Relaxed structures: Pm-3m AuZn(111) on R-3m Bi2Te3(0001)

1 cell of AuZn(111) on 1 of Bi2Te3(0001), with [1-10] along [1-210]; the film is strained by −1.1% and −1.1% in the plane and +1.3% along its normal. The learned potential PET-MAD placed the film on the substrate, for up to three pairs of terminations. DFT then relaxed up to 6 Å on each side of the interface, with the rest of the substrate held and the rest of the film rigid, and the same atoms of each slab alone.

The interface (7 Au, 6 Bi, 9 Te and 7 Zn atoms), relaxed in r2SCAN+rVV10:
29
Lattice="4.3932 0 0 -2.1966 3.8046 0 0 0 56" pbc="T T F"
Te 0.007 0.005 6.613
Bi 2.203 1.273 8.32
Te 0.003 2.54 10.384
Bi 0 0 12.42
Te 2.197 1.268 14.139
Te 0 2.536 17.152
Bi 0 0 18.871
Te 2.197 1.268 20.909
Bi 0 2.536 22.947
Te 0 0 24.666
Te 2.197 1.268 27.679
Bi 0 2.536 29.398
Te 4.383 0.007 31.461
Bi 2.183 1.275 33.477
Te -0.016 2.548 35.229
Au 0.054 2.583 37.964
Zn 0.038 0.054 38.535
Au 2.223 1.328 39.46
Zn 0.079 2.575 40.559
Au 0.1 0.031 41.38
Zn 2.304 1.297 42.267
Au 0.113 2.563 43.214
Zn 0.113 0.026 44.132
Au 2.307 1.291 45.086
Zn 0.111 2.559 46.009
Au 0.112 0.02 46.754
Zn 2.309 1.292 48.012
Au 0.112 2.559 48.822
Zn 0.111 0.022 49.427

The strained slab of Pm-3m AuZn(111) alone (7 Au and 7 Zn atoms), relaxed in r2SCAN+rVV10:
14
Lattice="4.3932 0 0 -2.1966 3.8046 0 0 0 25.6" pbc="T T F"
Au 0.031 2.613 7.109
Zn 0.022 0.082 7.498
Au 2.207 1.357 8.521
Zn 0.053 2.601 9.684
Au 0.065 0.058 10.42
Zn 2.267 1.323 11.344
Au 0.061 2.595 12.293
Zn 0.061 0.059 13.211
Au 2.255 1.323 14.166
Zn 0.059 2.592 15.089
Au 0.06 0.053 15.834
Zn 2.257 1.324 17.091
Au 0.06 2.591 17.901
Zn 0.059 0.055 18.507

The interface (7 Au, 6 Bi, 9 Te and 7 Zn atoms), relaxed in r2SCAN+rVV10:
29
Lattice="4.3932 0 0 -2.1966 3.8046 0 0 0 56" pbc="T T F"
Te 0.007 0.005 6.654
Bi 2.203 1.273 8.361
Te 0.003 2.54 10.425
Bi 0 0 12.462
Te 2.197 1.268 14.181
Te 0 2.536 17.193
Bi 0 0 18.912
Te 2.197 1.268 20.951
Bi 0 2.536 22.989
Te 0 0 24.708
Te 2.197 1.268 27.721
Bi 0 2.536 29.439
Te 0 0.001 31.526
Bi 2.184 1.27 33.528
Te -0.005 2.54 35.276
Zn 0.068 2.585 37.932
Au 0.058 0.047 38.577
Zn 2.244 1.316 39.367
Au 0.045 2.568 40.58
Zn 0.039 0.036 41.381
Au 2.204 1.322 42.236
Zn 0.011 2.59 43.219
Au 0.011 0.054 44.137
Zn 2.206 1.323 45.091
Au 0.008 2.588 46.012
Zn 0.007 0.051 46.766
Au 2.207 1.317 47.92
Zn 0.011 2.587 48.927
Au 0.012 0.049 49.341

The strained slab of Pm-3m AuZn(111) alone (7 Au and 7 Zn atoms), relaxed in r2SCAN+rVV10:
14
Lattice="4.3932 0 0 -2.1966 3.8046 0 0 0 25.6" pbc="T T F"
Zn 0.04 2.586 7.105
Au 0.03 0.054 7.672
Zn 2.231 1.317 8.556
Au 0.057 2.562 9.768
Zn 0.054 0.027 10.497
Au 2.219 1.314 11.438
Zn 0.039 2.574 12.387
Au 0.039 0.037 13.305
Zn 2.233 1.306 14.259
Au 0.035 2.571 15.179
Zn 0.035 0.035 15.933
Au 2.234 1.3 17.088
Zn 0.039 2.57 18.095
Au 0.039 0.032 18.509
